Relaxed structures: amorphous SiO2/HfO2 with an oxide layer of 75% Ca and 25% U

Each slab has the added oxide between SiO2 below and HfO2 above. Learned potentials melted, quenched and relaxed it. DFT then relaxed only its middle, for up to 12 steps.

A slab (Ca6Hf24O108Si24U2), relaxed in r2SCAN:
164
Lattice="10.5 0 0 0 10.5 0 0 0 29" pbc="T T F"
O 0.125 0.099 5.214
O 0.422 7.996 5.272
O 2.744 9.601 5.421
O 8.546 9.056 5.518
O 8.246 1.367 5.638
Si 1.164 9.407 5.68
O 7.656 3.997 5.823
O 8.871 6.288 5.781
Si 9.131 0.048 5.921
Si 9.46 7.758 6.002
O 4.395 0.877 6.371
O 6.388 6.367 6.358
O 4.925 8.612 6.436
Si 7.792 2.586 6.628
Si 7.702 5.45 6.557
Si 3.871 9.848 6.606
O 3.899 6.18 7.078
Si 5.206 7.167 7.119
O 3.931 3.467 7.182
O 6.352 2.299 7.282
O 1.158 9.436 7.291
Si 4.771 2.083 7.414
O 9.624 7.905 7.637
O 9.299 10.493 7.55
O 8.867 2.793 7.839
Si 3.706 4.853 8.014
Si 10.282 9.322 8.098
O 7.91 5.144 8.163
O 3.472 9.816 8.194
O 2.251 5.004 8.713
O 5.641 7.363 8.684
O 4.45 1.598 8.927
Si 8.786 3.986 8.95
O 4.894 4.896 9.12
O 10.265 4.509 9.271
Si 3.909 0.184 9.483
Si 1.274 4.267 9.733
O 0.009 9.41 9.687
O 1.778 2.76 9.818
Si 5.51 6.231 9.86
O 8.035 3.542 10.336
O 5.127 10.059 10.319
O 2.618 0.427 10.445
O 2.325 8.28 10.501
O 6.801 5.718 10.656
O 4.317 6.593 10.903
Si 0.802 8.706 10.875
Si 2.058 1.803 11.108
O 0.037 7.255 11.229
O 1.39 4.905 11.251
O 6.718 8.122 11.299
Si 7.408 4.494 11.52
Si 3.385 7.685 11.594
Si 5.728 9.28 11.617
O 0.583 1.666 11.767
Si 0.949 6.218 12.078
O 3.12 2.359 12.17
O 4.279 8.786 12.35
O 0.778 9.446 12.288
O 6.19 4.029 12.547
O 8.561 5.085 12.48
O 2.385 6.843 12.595
Ca 8.262 7.424 12.659
O 6.339 10.354 12.666
O 8.784 9.838 12.952
Si 0.083 2.036 13.274
Ca 4.67 1.232 13.412
O 9.036 2.47 13.381
Ca 2.835 4.235 13.37
O 0.305 5.89 13.506
Si 10.299 9.79 13.557
O 0.822 3.363 13.845
Si 7.434 10.171 14.044
O 0.415 0.675 14.144
Si 5.989 4.26 14.192
Hf 9.409 4.374 14.32
O 7.138 8.577 14.461
O 4.669 3.365 14.551
O 10.385 8.57 14.636
O 6.465 0.925 14.738
O 5.683 5.787 14.753
O 7.36 3.764 14.886
O 8.626 6.211 15.027
O 2.854 5.788 15.178
O 8.552 0.086 15.274
O 2.448 8.423 15.265
U 1.071 6.844 15.45
O 3.776 0.425 15.455
Hf 7.827 1.918 15.892
O 9.552 3.009 15.884
Hf 7.211 7.202 15.922
O 0.368 5.136 16.085
O 5.191 8.091 16.264
Hf 4.371 6.169 16.476
Ca 4.101 2.475 16.653
U 3.58 9.45 16.674
Ca 9.923 9.683 16.746
O 0.575 7.606 17.231
O 1.849 2.172 17.301
O 6.438 2.688 17.27
O 6.25 5.744 17.332
O 3.591 4.688 17.544
O 8.142 8.075 17.476
O 1.738 9.904 17.536
O 8.826 1.244 17.601
Hf 0.119 3.1 17.563
O 3.198 7.618 17.748
O 4.004 0.592 18.207
O 8.926 4.181 18.399
Hf 6.806 4.168 18.526
O 0.989 4.429 18.899
Hf 2.029 0.958 18.985
Hf 1.53 8.01 19.078
O 10 9.526 19.13
O 0.173 1.829 19.3
Hf 8.568 8.092 19.429
Hf 8.899 0.879 19.536
O 5.11 3.804 19.459
Hf 3.128 4.508 19.458
O 10.336 6.963 19.61
Ca 5.277 1.529 19.891
Hf 9.838 5.088 19.869
O 7.551 2.475 20
O 2.709 2.605 20.032
O 7.902 6.131 19.982
O 2.448 6.352 20.021
O 2.181 9.678 20.04
O 7.574 9.805 20.032
O 3.744 0.99 21.691
O 8.996 0.991 21.703
O 3.744 4.497 21.696
O 8.995 4.494 21.704
O 3.743 7.99 21.693
O 8.996 7.988 21.703
O 1.217 0.99 21.889
O 6.468 0.991 21.893
O 1.214 4.494 21.883
O 6.469 4.492 21.893
O 1.213 7.987 21.889
O 6.468 7.991 21.895
Hf 2.333 2.743 22.171
Hf 7.586 2.741 22.183
Hf 2.334 6.241 22.176
Hf 7.586 6.243 22.187
Hf 2.332 9.739 22.173
Hf 7.584 9.741 22.185
Hf 4.994 0.99 23.277
Hf 10.251 0.989 23.284
Hf 4.998 4.491 23.281
Hf 10.252 4.49 23.285
Hf 4.993 7.991 23.282
Hf 10.249 7.988 23.287
O 3.701 2.742 23.645
O 3.701 9.742 23.646
O 0.898 2.743 23.7
O 6.142 2.741 23.705
O 8.956 2.741 23.658
O 0.898 6.236 23.707
O 3.7 6.25 23.654
O 6.141 6.239 23.709
O 8.953 6.247 23.664
O 0.899 9.738 23.706
O 6.143 9.742 23.709
O 8.957 9.742 23.656

A slab (Ca6Hf24O108Si24U2), relaxed in r2SCAN:
164
Lattice="10.5 0 0 0 10.5 0 0 0 29" pbc="T T F"
O 7.008 1.477 5.341
O 7.602 4.289 5.374
O 7.91 9.407 5.427
O 3.692 1.853 5.542
O 3.615 4.779 5.642
O 8.846 6.849 5.6
O 2.352 7.379 5.717
O 5.194 10.15 5.745
O 0.074 8.82 5.95
O 2.514 9.981 6.043
Si 6.789 10.482 5.986
Si 7.038 2.917 6.111
Si 7.943 5.652 6.247
Si 9.007 8.393 6.152
Si 3.836 0.393 6.295
Si 3.943 3.288 6.296
Si 1.629 8.667 6.438
Si 2.973 6.073 6.464
O 6.534 6.389 6.559
O 5.534 3.272 6.652
O 1.665 5.462 7.215
O 8.116 2.613 7.277
O 2.869 3.189 7.526
O 4.109 6.675 7.47
O 8.678 5.124 7.611
O 6.96 10.434 7.606
O 0.127 3.354 7.829
O 8.649 8.45 7.751
O 3.984 0.674 7.901
Si 5.672 6.67 7.89
Si 1.584 4.051 7.994
Si 9.042 3.619 8.125
O 1.655 8.47 8.064
Si 7.398 9.168 8.527
O 6.181 8.06 8.586
O 5.913 5.393 8.858
Si 3.704 0.656 9.463
O 1.687 4.194 9.601
Si 1.882 8.866 9.611
O 8.707 3.477 9.69
O 2.27 10.461 9.723
O 7.89 9.473 10.037
O 3.756 2.141 10.118
O 4.857 10.264 10.168
O 3.131 8.055 10.299
Si 5.979 5.366 10.493
O 0.63 8.674 10.542
O 5.602 3.875 10.914
O 7.582 5.595 10.906
Si 8.728 4.401 11.009
Si 1.249 4.73 11.045
O 10.162 5.241 10.966
O 4.962 6.425 11.143
Ca 9.535 7.486 11.256
Si 4.646 2.681 11.368
O 2.289 5.88 11.384
Si 3.468 7 11.513
Si 7.809 10.018 11.607
O 8.04 1.099 11.657
Si 5.04 10.454 11.782
O 5.572 1.502 11.927
O 1.252 3.656 12.244
O 6.338 9.569 12.202
O 8.574 3.575 12.346
O 8.883 9.221 12.464
Ca 1.805 9.395 12.543
O 3.743 3.047 12.636
O 3.769 10.393 12.693
Si 8.333 2.053 12.98
O 3.34 7.614 12.977
O 0.22 7.519 13.212
Si 2.353 3.357 13.412
O 9.744 1.474 13.483
O 7.187 2.211 14.082
O 5.638 5.325 14.09
O 2.77 4.742 14.191
O 1.925 2.151 14.356
O 0.87 9.735 14.516
Ca 5.004 1.399 14.572
O 7.793 7.776 14.551
U 9.546 8.519 14.586
Ca 1.867 6.807 14.807
Ca 5.473 7.96 14.756
Si 4.316 4.95 14.906
Hf 0.292 1.158 15.108
Ca 7.142 4.17 15.338
O 4.758 9.952 15.514
O 4.576 3.47 15.58
O 9.708 2.952 15.697
O 3.975 6.357 15.7
O 10.176 6.81 15.666
O 9.266 10.27 15.748
O 0.533 1.248 17.211
O 5.744 1.464 17.287
O 8.368 4.866 17.34
O 5.726 8.128 17.277
O 3.245 1.332 17.418
O 5.747 4.886 17.381
Hf 4.507 10.047 17.446
O 0.439 4.841 17.455
O 3.186 8.336 17.491
O 8.456 8.33 17.504
O 0.434 8.465 17.462
O 3.186 4.802 17.607
O 8.476 1.398 17.658
Hf 4.485 3.094 17.739
U 9.732 3.137 17.666
Hf 9.784 6.683 17.709
Hf 4.431 6.579 17.802
Hf 9.653 10.055 17.856
Hf 7.018 8.292 18.939
Hf 1.94 1.277 18.965
Hf 6.952 1.315 18.977
Hf 1.83 4.866 19.031
Hf 7.043 4.902 18.992
Hf 1.833 8.421 18.991
O 5.91 10.052 18.992
O 0.689 3.025 19.17
O 5.933 3.115 19.222
O 0.698 6.633 19.167
O 5.882 6.583 19.3
O 0.648 10.187 19.257
O 3.203 3.034 19.44
O 8.491 3.228 19.424
O 8.445 6.55 19.39
O 3.19 10.114 19.415
O 3.175 6.608 19.456
O 8.383 10.061 19.458
O 7.287 1.338 21.115
O 2.038 1.355 21.116
O 2.038 4.849 21.109
O 7.287 4.839 21.11
O 7.287 8.341 21.113
O 2.037 8.357 21.112
O 4.567 1.346 21.308
O 9.817 1.348 21.311
O 4.567 4.846 21.305
O 9.817 4.846 21.311
O 4.567 8.349 21.307
O 9.815 8.351 21.312
Hf 3.451 3.097 21.594
Hf 8.703 3.095 21.596
Hf 3.455 6.598 21.59
Hf 8.705 6.595 21.596
Hf 3.45 10.098 21.598
Hf 8.701 10.098 21.599
Hf 6.036 1.341 22.699
Hf 0.787 1.351 22.702
Hf 0.792 4.848 22.697
Hf 6.04 4.841 22.695
Hf 6.038 8.342 22.698
Hf 0.789 8.351 22.699
O 2.085 3.104 23.071
O 4.891 3.094 23.122
O 7.332 3.09 23.067
O 10.142 3.1 23.127
O 2.088 6.601 23.063
O 4.894 6.595 23.119
O 7.337 6.585 23.068
O 10.147 6.6 23.122
O 2.083 10.102 23.072
O 4.89 10.094 23.125
O 7.332 10.086 23.073
O 10.14 10.103 23.128

A slab (Ca6Hf24O108Si24U2), relaxed in r2SCAN:
164
Lattice="10.5 0 0 0 10.5 0 0 0 29" pbc="T T F"
O 0.666 5.363 5.123
O 9.705 2.914 5.205
O 2.442 7.147 5.492
O 10.183 0.298 5.632
O 4.953 0.424 5.563
O 7.594 1.298 5.643
O 0.193 8.203 5.729
O 2.316 9.972 5.729
Si 10.303 4.247 5.938
Si 0.956 6.766 5.946
Si 9.18 1.547 5.981
O 4.221 5.457 5.971
O 5.508 2.968 6.098
Si 6.073 1.426 6.245
O 6.653 5.391 6.236
O 4.506 8.368 6.191
Si 0.749 9.684 6.195
Si 3.874 9.891 6.266
O 9.153 5.271 6.397
Si 3.725 6.947 6.428
Si 5.353 4.503 6.615
Si 7.882 5.614 7.241
O 0.578 3.699 7.259
O 0.909 6.389 7.545
O 9.308 1.839 7.58
O 6.154 0.969 7.811
O 0.769 9.697 7.828
O 3.804 10.355 7.83
O 7.91 7.113 7.892
O 3.369 6.848 8.025
O 5.13 4.514 8.236
Si 10.492 2.656 8.355
O 7.689 4.542 8.463
O 1.204 1.643 8.733
Si 2.011 6.292 8.731
Si 4.909 0.551 8.78
Si 1.135 0.051 9.154
Si 6.302 4.752 9.305
O 2.136 4.866 9.476
Si 7.627 7.171 9.546
O 4.561 1.838 9.716
O 9.927 3.425 9.653
O 6.221 6.324 9.761
O 1.62 7.385 9.833
O 5.325 9.89 9.838
O 7.519 8.679 10.036
O 2.511 10.313 9.98
O 0.027 10.052 10.248
O 6.186 3.717 10.492
O 8.629 6.448 10.604
Si 6.552 9.673 10.873
O 7.353 0.587 11.026
Si 4.962 2.763 11.006
Si 2.317 4.497 11.052
Si 9.997 3.392 11.274
O 3.657 3.694 11.303
Si 2 7.426 11.386
Si 2.945 10.086 11.518
O 1.044 3.721 11.641
O 3.244 8.453 11.639
O 9.553 1.914 11.71
Si 0.154 9.568 11.799
O 2.464 5.943 11.856
O 0.65 8.024 12.041
O 4.083 0.51 12.058
O 9.032 4.399 12.093
Si 8.451 0.852 12.198
Si 8.394 5.964 12.189
O 6.161 9.146 12.369
O 9.225 9.921 12.429
O 1.519 10.344 12.385
O 5.558 2.419 12.466
O 6.874 5.682 12.684
Ca 5.06 7.049 12.822
O 9.142 6.884 13.238
O 7.708 1.261 13.55
U 5.443 0.734 13.874
Ca 7.41 3.587 13.889
O 0.532 1.768 14.194
O 2.996 7.442 14.183
O 3.538 10.314 14.48
Ca 0.518 7.108 14.593
Ca 8.117 8.505 14.633
O 10.491 9.248 14.608
Hf 1.417 0.046 14.676
O 5.602 2.245 15.006
O 5.484 7.346 15.137
O 5.994 10.011 15.335
O 9.156 3.938 15.424
U 3.886 8.341 15.721
Hf 10.348 2.39 15.902
O 8.43 6.751 15.974
O 2.127 9.028 16.198
O 9.091 0.983 16.336
O 1.457 1.042 16.452
O 0.65 5.953 16.524
Hf 9.172 5.365 16.966
Ca 5.572 5.441 17.134
O 3.521 6.703 17.075
O 0.542 3.618 17.557
O 3.74 4.109 17.631
O 7.514 4.25 17.672
O 7.491 9.125 17.68
O 4.087 9.665 17.67
Hf 2.073 5.281 17.753
O 0.257 9.079 17.778
Hf 9.154 10.375 17.967
Hf 1.971 10.375 18.055
Hf 5.942 10.438 18.155
O 5.391 1.813 18.493
O 0.128 0.919 18.835
O 7.715 1.067 18.774
O 9.159 6.685 18.822
O 5.95 6.797 18.791
O 2.525 1.555 19.056
Hf 7.326 3.006 19.216
O 1.804 6.587 19.171
Hf 3.944 2.969 19.256
Ca 3.915 7.756 19.266
Hf 7.478 7.814 19.318
Hf 0.572 2.731 19.393
Hf 0.311 7.878 19.371
O 9.224 3.614 19.776
O 2.138 4.051 19.763
O 2.02 9.22 19.755
O 9.139 9.179 19.847
O 5.845 9.373 19.787
O 5.667 4 19.862
O 0.417 2.787 21.474
O 3.92 2.784 21.47
O 7.418 2.788 21.469
O 0.425 8.037 21.456
O 3.92 8.035 21.467
O 7.419 8.038 21.46
O 0.423 0.067 21.653
O 3.924 0.063 21.666
O 7.421 0.065 21.66
O 0.425 5.312 21.659
O 3.922 5.311 21.66
O 7.423 5.315 21.657
Hf 5.672 4.198 21.949
Hf 2.172 9.449 21.945
Hf 9.172 9.452 21.939
Hf 2.173 4.196 21.953
Hf 9.171 4.2 21.954
Hf 5.673 9.45 21.951
Hf 0.425 6.789 23.043
Hf 3.924 6.782 23.05
Hf 7.423 6.787 23.045
Hf 0.421 1.531 23.054
Hf 3.923 1.535 23.055
Hf 7.422 1.536 23.053
O 2.172 2.828 23.429
O 5.67 2.829 23.424
O 9.165 2.832 23.431
O 2.167 8.081 23.42
O 5.675 8.078 23.422
O 9.173 8.083 23.41
O 2.168 0.386 23.474
O 5.675 0.386 23.481
O 9.174 0.388 23.471
O 2.175 5.638 23.475
O 5.673 5.636 23.473
O 9.174 5.643 23.473

A slab (Ca6Hf24O108Si24U2), relaxed in r2SCAN:
164
Lattice="10.5 0 0 0 10.5 0 0 0 29" pbc="T T F"
O 9.567 7.525 5.099
O 6.724 8.22 5.077
O 1.742 6.793 5.554
O 4.538 7.1 5.598
Si 8.147 7.855 5.867
Si 5.357 8.448 6.016
Si 0.199 6.823 6.077
O 7.968 3.675 6.247
O 10.166 5.298 6.327
Si 3.17 6.574 6.327
O 4.016 9.436 6.358
O 6.979 1.038 6.54
O 5.403 3.307 6.527
O 3.407 5.007 6.578
O 8.493 9.266 6.649
O 7.877 6.436 6.711
Si 6.842 2.643 6.875
Si 8.683 5.002 6.933
O 6.141 8.973 7.373
Si 7.304 10.127 7.36
Si 4.506 4.257 7.494
O 0.11 7.643 7.479
O 3.148 7.397 7.731
Si 3.329 9.028 7.806
O 1.824 9.548 8.056
O 5.345 5.358 8.407
O 6.963 2.756 8.485
O 3.683 3.305 8.505
O 8.854 4.557 8.506
Si 0.592 8.653 8.643
O 7.638 0.006 8.887
O 9.391 1.949 9.132
O 4.172 9.455 9.122
O 10.077 9.801 9.126
Si 8.32 3.191 9.251
Si 9.072 0.422 9.637
Si 5.404 5.915 9.92
O 0.923 7.698 9.941
Si 3.974 3.303 10.117
O 6.907 6.364 10.262
O 4.502 7.173 10.38
O 5.121 2.242 10.51
Si 4.099 8.747 10.58
O 4.574 4.74 10.725
O 2.538 3.056 10.769
O 7.685 3.281 10.764
O 9.303 0.501 11.228
O 9.307 6.839 11.155
Si 0.277 7.45 11.421
O 5.173 9.603 11.392
Si 6.448 2.349 11.452
Si 7.742 6.988 11.552
O 2.911 8.651 11.628
O 6.917 0.828 11.653
O 7.487 8.591 11.792
O 0.653 2.012 12.199
O 0.149 8.837 12.206
Si 6.538 9.849 12.216
Si 2.09 2.704 12.295
O 1.116 6.464 12.502
Si 9.728 1.352 12.552
Ca 3.473 6.587 12.65
O 6.128 3.188 12.79
O 7.292 6.061 12.773
O 3.231 1.869 13.007
O 9.774 4.719 13.023
O 8.652 2.339 13.131
O 1.962 4.159 13.072
Ca 3.696 10.208 13.237
Hf 7.882 4.201 13.375
Si 0.705 5.137 13.502
Si 0.24 9.284 13.74
O 6.088 9.949 13.731
O 9.984 0.266 13.779
O 1.765 9.45 14.245
Ca 4.441 3.205 14.415
O 4.41 5.462 14.449
O 3.848 7.992 14.633
O 9.837 8.54 14.816
O 0.777 5.266 15.133
O 7.513 4.234 15.257
O 3.799 0.455 15.629
O 0.007 1.991 15.863
Ca 6.149 10.194 15.902
Hf 9.524 0.207 16.048
O 7.799 1.259 15.96
O 2.784 3.121 15.984
U 4.576 6.707 16.017
Hf 2.718 9.294 16.111
O 6.673 7.227 16.31
Ca 0.033 7.254 16.45
O 5.403 2.751 16.497
Hf 0.956 3.529 16.544
Hf 7.332 2.967 16.735
O 0.77 9.682 16.694
O 4.611 8.726 16.945
O 8.212 9.216 16.909
O 2.394 7.314 17.023
Hf 3.674 1.797 17.249
O 9.325 4.14 17.404
O 4.841 5.565 17.486
Si 7.548 7.877 17.531
O 8.744 6.805 18.005
O 2.934 10.316 18.021
O 5.482 0.695 18.052
O 9.671 0.68 18.063
O 1.731 2.225 18.178
O 1.463 4.865 18.198
Hf 0.987 10.261 18.661
O 6.511 8.202 18.775
O 7.475 2.834 18.88
Hf 4.774 9.375 18.905
O 0.864 8.356 19.089
O 4.011 2.846 19.173
U 9.22 4.994 19.225
Hf 2.096 6.81 19.161
O 3.751 7.828 19.533
Ca 5.423 6.223 19.617
Hf 2.134 3.611 19.712
Hf 9.027 1.535 19.754
Hf 5.654 1.756 19.774
O 10.264 3.271 19.831
O 3.32 5.268 20.108
O 7.481 5.365 20.127
O 7.311 0.58 20.247
O 0.371 5.777 20.203
O 4.264 0.3 20.264
O 0.203 0.504 20.315
O 2.049 1.7 21.882
O 5.561 1.701 21.879
O 9.054 1.707 21.879
O 2.058 6.949 21.874
O 5.553 6.952 21.877
O 9.053 6.955 21.874
O 2.055 4.42 22.07
O 5.554 4.422 22.067
O 9.054 4.427 22.074
O 2.052 9.672 22.072
O 5.553 9.674 22.076
O 9.053 9.677 22.07
Hf 0.303 0.292 22.363
Hf 3.803 0.286 22.362
Hf 7.303 0.292 22.364
Hf 0.305 5.539 22.357
Hf 3.804 5.538 22.358
Hf 7.303 5.541 22.357
Hf 2.053 2.953 23.465
Hf 5.555 2.955 23.461
Hf 9.054 2.954 23.466
Hf 2.052 8.2 23.46
Hf 5.553 8.201 23.463
Hf 9.052 8.205 23.459
O 0.301 1.659 23.84
O 3.806 1.658 23.832
O 7.308 1.66 23.84
O 0.306 6.908 23.828
O 3.804 6.906 23.832
O 7.302 6.909 23.831
O 0.305 4.102 23.889
O 3.804 4.1 23.887
O 7.301 4.103 23.886
O 0.301 9.35 23.887
O 3.8 9.348 23.891
O 7.303 9.35 23.889

A slab (Ca6Hf24O108Si24U2), relaxed in r2SCAN:
164
Lattice="10.5 0 0 0 10.5 0 0 0 29" pbc="T T F"
O 8.241 4.316 5.136
O 5.349 4.508 5.268
O 0.232 5.026 5.255
O 10.277 2.437 5.657
O 2.716 5.594 5.669
O 0.695 7.567 5.726
Si 9.689 3.949 5.841
O 0.072 10.287 5.904
Si 6.854 4.629 5.951
O 8.18 1.117 6.098
Si 1.188 6.043 6.073
O 2.595 9.152 6.085
Si 3.985 4.705 6.194
O 5.634 1.477 6.317
O 3.477 3.138 6.433
Si 0.996 9.025 6.392
Si 9.772 1.103 6.456
O 6.851 6.189 6.46
O 5.046 8.304 6.897
Si 7.044 1.832 7.013
Si 4.295 1.884 7.13
O 6.988 3.467 7.102
Si 3.743 9.258 7.234
O 3.729 0.395 7.447
O 4.532 5.652 7.445
Si 5.669 6.847 7.4
O 9.613 4.097 7.469
O 0.929 5.877 7.684
O 0.747 9.041 8.003
O 9.845 1.242 8.107
O 7.288 1.22 8.509
O 4.702 2.615 8.514
Si 10.188 5.199 8.507
O 3.22 8.6 8.627
O 8.946 6.193 8.792
O 6.398 7.083 8.825
Si 8.724 1.471 9.277
Si 1.677 8.6 9.283
O 0.575 4.365 9.606
Si 7.628 6.53 9.677
Si 4.247 2.601 10.086
O 8.782 2.949 10.054
O 1.122 7.249 10.108
O 1.26 1.766 10.16
O 7.234 5.104 10.316
O 8.84 0.28 10.355
O 3.759 1.08 10.388
O 2.999 3.65 10.436
O 1.749 9.724 10.427
Si 1.353 3.333 10.599
O 7.866 7.705 10.735
Si 2.251 0.681 10.885
Si 8.436 4.248 11.023
O 5.423 3.016 11.123
O 9.579 5.432 11.292
Si 0.326 6.578 11.445
Si 8.468 0.417 11.934
O 7.069 1.217 12.029
O 0.768 3.399 12.088
Ca 3.63 6.277 12.121
O 10.065 7.817 12.152
Si 8.447 7.979 12.213
Si 6.473 2.675 12.341
O 7.743 3.701 12.376
O 1.425 5.922 12.409
O 2.316 0.796 12.488
O 9.706 1.11 12.633
O 8.117 9.491 12.624
O 7.757 6.978 13.256
O 3.239 8.173 13.276
O 4.795 5.53 13.67
O 5.724 2.638 13.764
Hf 0.718 1.169 13.892
Hf 0.764 4.43 13.883
O 4.918 10.289 14.039
Hf 3.917 1.672 14.082
O 2.477 2.993 14.067
O 9.565 5.368 14.337
Si 8.327 6.335 14.668
U 3.649 9.046 14.923
O 2.488 0.369 14.991
O 0.139 2.76 14.995
O 10.283 0.013 15.119
Si 5.401 5.92 15.073
O 7.021 5.459 15.208
O 1.734 5.235 15.426
O 5.286 7.529 15.374
O 8.638 7.58 15.639
Ca 6.962 9.089 15.91
O 4.327 1.978 16.017
O 2.127 8.096 15.969
Ca 6.334 3.317 16.171
O 4.776 5.029 16.308
Ca 2.139 3.073 16.355
Ca 10.422 8.77 16.443
Ca 9.659 1.465 16.694
O 4.679 9.806 16.752
Hf 2.068 6.338 17.012
O 7.85 0.261 17.227
Hf 4.373 1.166 17.913
O 8.207 3.176 17.852
O 2.528 4.566 17.933
O 0.401 6.862 17.924
O 0.257 3.203 18.035
O 3.747 6.949 18.074
O 0.119 10.389 18.095
O 5.196 2.984 18.227
O 6.844 8.442 18.191
Hf 4.589 4.89 18.432
O 2.622 1.861 18.583
Hf 4.689 8.659 18.553
O 6.339 5.636 18.713
O 3.231 9.956 19
O 5.75 0.254 19.088
Hf 7.629 10.266 19.065
U 9.321 3.337 19.405
Hf 1.343 0.035 19.561
Hf 1.944 3.529 19.665
Hf 7.087 7.049 19.767
Hf 0.038 6.961 19.892
O 8.505 1.465 20.015
O 0.559 4.902 20.033
O 8.65 5.38 20.104
O 8.785 8.283 20.063
O 1.014 8.591 20.103
O 0.599 1.933 20.187
O 3.583 4.696 20.208
O 5.46 8.124 20.268
O 2.124 3.277 21.833
O 7.373 3.27 21.834
O 2.123 6.772 21.833
O 7.372 6.774 21.833
O 2.122 10.271 21.832
O 7.372 10.273 21.834
O 4.652 3.272 22.031
O 9.903 3.271 22.029
O 4.651 6.773 22.028
O 9.901 6.768 22.03
O 4.652 10.273 22.03
O 9.899 10.27 22.03
Hf 3.54 1.521 22.314
Hf 8.788 1.522 22.316
Hf 3.538 5.023 22.316
Hf 8.788 5.019 22.316
Hf 3.538 8.523 22.315
Hf 8.787 8.519 22.315
Hf 0.876 3.271 23.419
Hf 6.125 3.271 23.42
Hf 0.875 6.769 23.419
Hf 6.124 6.772 23.418
Hf 0.874 10.27 23.417
Hf 6.126 10.272 23.421
O 2.172 1.523 23.785
O 4.98 1.521 23.845
O 7.422 1.525 23.791
O 10.231 1.521 23.842
O 2.171 5.025 23.792
O 4.978 5.023 23.843
O 7.419 5.022 23.788
O 10.229 5.02 23.846
O 2.172 8.521 23.79
O 4.981 8.524 23.842
O 7.423 8.522 23.792
O 10.231 8.52 23.84

A slab (Ca6Hf24O108Si24U2), relaxed in r2SCAN:
164
Lattice="10.5 0 0 0 10.5 0 0 0 29" pbc="T T F"
O 6.974 1.133 5.164
O 4.211 0.313 5.345
O 1.548 0.157 5.388
O 9.504 0.503 5.354
O 8.792 3.213 5.354
Si 8.408 1.641 5.753
O 10.424 8.464 5.882
Si 5.689 0.572 6.015
O 9.564 5.928 6.002
Si 0.152 10.073 6.048
Si 2.854 0.858 6.06
O 3.076 2.492 6.135
Si 8.686 4.574 6.299
O 7.142 5.053 6.281
O 6.045 9.573 6.509
Si 9.586 7.378 6.779
O 4.683 4.481 6.898
O 8.088 7.968 6.878
O 5.433 1.809 7.051
Si 4.251 2.934 7.197
Si 5.97 5.375 7.344
O 8.391 1.663 7.388
O 5.741 6.997 7.424
Si 6.633 8.383 7.422
O 2.651 0.529 7.671
O 0.504 2.255 7.726
O 0.215 10.229 7.683
O 9.149 4.119 7.793
Si 9.465 2.589 8.189
Si 1.196 0.878 8.305
O 10.138 7.206 8.313
O 3.826 2.789 8.737
O 6.43 4.784 8.78
O 6.766 9.087 8.864
O 4.477 10.201 9.598
O 9.224 2.21 9.744
O 1.686 0.743 9.873
Si -0.001 7.335 9.851
Si 6.059 9.978 10
O 6.873 0.89 10.07
O 1.413 8.104 10.139
Si 3.623 3.147 10.345
Si 6.209 4.663 10.361
Si 3.246 0.318 10.462
O 0.087 5.896 10.616
O 9.3 8.167 10.586
Si 7.868 1.997 10.68
O 4.713 4.242 10.705
O 7.102 3.409 10.835
O 3.836 1.698 11.052
O 2.335 3.78 11.129
O 6.469 6.016 11.159
O 6.152 9.197 11.384
O 2.888 9.768 11.634
Si 1.803 8.56 11.681
O 8.431 1.746 12.151
O 8.853 4.782 12.239
Si 10.219 5.657 12.168
Si 9.518 8.502 12.166
O 0.426 9.366 12.191
Ca 0.205 1.217 12.389
Si 6.041 6.318 12.726
O 2.058 7.356 12.656
O 8.408 9.498 12.725
Si 2.166 3.852 12.811
O 4.589 6.918 12.939
O 9.873 7.101 12.912
Si 6.809 9.047 12.87
O 0.775 4.765 12.963
O 7.07 7.468 13.2
O 2.01 2.328 13.278
O 6.223 4.91 13.537
U 7.971 3.567 13.615
O 3.12 4.694 13.826
O 5.999 9.877 13.91
O 9.863 2.638 14.17
Hf 3.18 6.717 14.338
O 0.309 0.252 14.477
O 6.784 2.52 14.663
O 2.55 8.834 14.882
Ca 2.808 0.879 15.034
O 8.501 4.706 15.118
Si 10.236 1.52 15.303
O 9.423 8.481 15.492
Ca 6.7 0.348 15.619
U 0.738 8.771 15.641
Ca 5.469 4.282 15.694
Ca 0.256 4.515 15.678
O 1.411 6.618 15.709
O 4.475 6.377 15.828
O 8.886 1.2 16.149
O 0.988 2.201 16.103
O 4.694 1.247 16.216
O 1.507 10.326 16.834
O 6.347 5.367 17.544
Ca 8.276 6.722 17.561
O 2.965 5.206 17.743
O 10.255 5.481 17.689
O 6.272 8.037 17.719
O 0.041 8.142 17.749
O 6.532 2.845 17.775
O 10.003 2.933 17.934
Hf 4.753 6.616 17.862
O 3.031 7.903 17.865
Hf 4.934 1.534 18.13
Hf 8.322 1.763 18.097
O 3.011 2.359 18.085
Hf 1.426 6.53 18.132
O 6.865 0.3 18.161
Hf 1.108 1.503 18.166
O 9.705 0.445 18.691
O 4.589 10.378 19.178
Hf 6.415 9.155 19.306
Hf 3.039 4 19.406
Hf 6.523 4.265 19.35
Hf 10.007 4.284 19.435
Hf 3.046 9.132 19.448
Hf 10.232 9.201 19.423
O 4.746 5.282 19.527
O 8.253 5.317 19.47
O 1.529 10.434 19.456
O 1.335 5.245 19.711
O 8.325 8.39 19.697
O 1.229 2.723 19.877
O 8.241 2.747 19.878
O 4.861 2.765 19.861
O 1.335 7.871 19.906
O 4.8 7.937 19.884
O 3.047 3.904 21.536
O 6.559 3.902 21.539
O 10.055 3.904 21.539
O 3.051 9.152 21.531
O 6.559 9.152 21.533
O 10.054 9.152 21.532
O 3.05 1.375 21.731
O 6.555 1.374 21.728
O 10.052 1.376 21.733
O 3.053 6.624 21.731
O 6.551 6.622 21.727
O 10.051 6.623 21.732
Hf 1.301 2.491 22.022
Hf 4.802 2.489 22.015
Hf 8.304 2.493 22.02
Hf 1.301 7.738 22.013
Hf 4.803 7.739 22.016
Hf 8.302 7.74 22.014
Hf 3.05 5.152 23.123
Hf 6.552 5.155 23.122
Hf 10.051 5.153 23.125
Hf 3.051 10.4 23.118
Hf 6.554 10.403 23.118
Hf 10.052 10.4 23.119
O 1.301 1.046 23.548
O 4.803 1.048 23.541
O 8.301 1.05 23.547
O 1.304 3.857 23.499
O 4.799 3.857 23.487
O 8.307 3.858 23.497
O 1.3 6.3 23.546
O 4.803 6.3 23.549
O 8.298 6.301 23.546
O 1.304 9.103 23.488
O 4.803 9.107 23.486
O 8.305 9.107 23.489
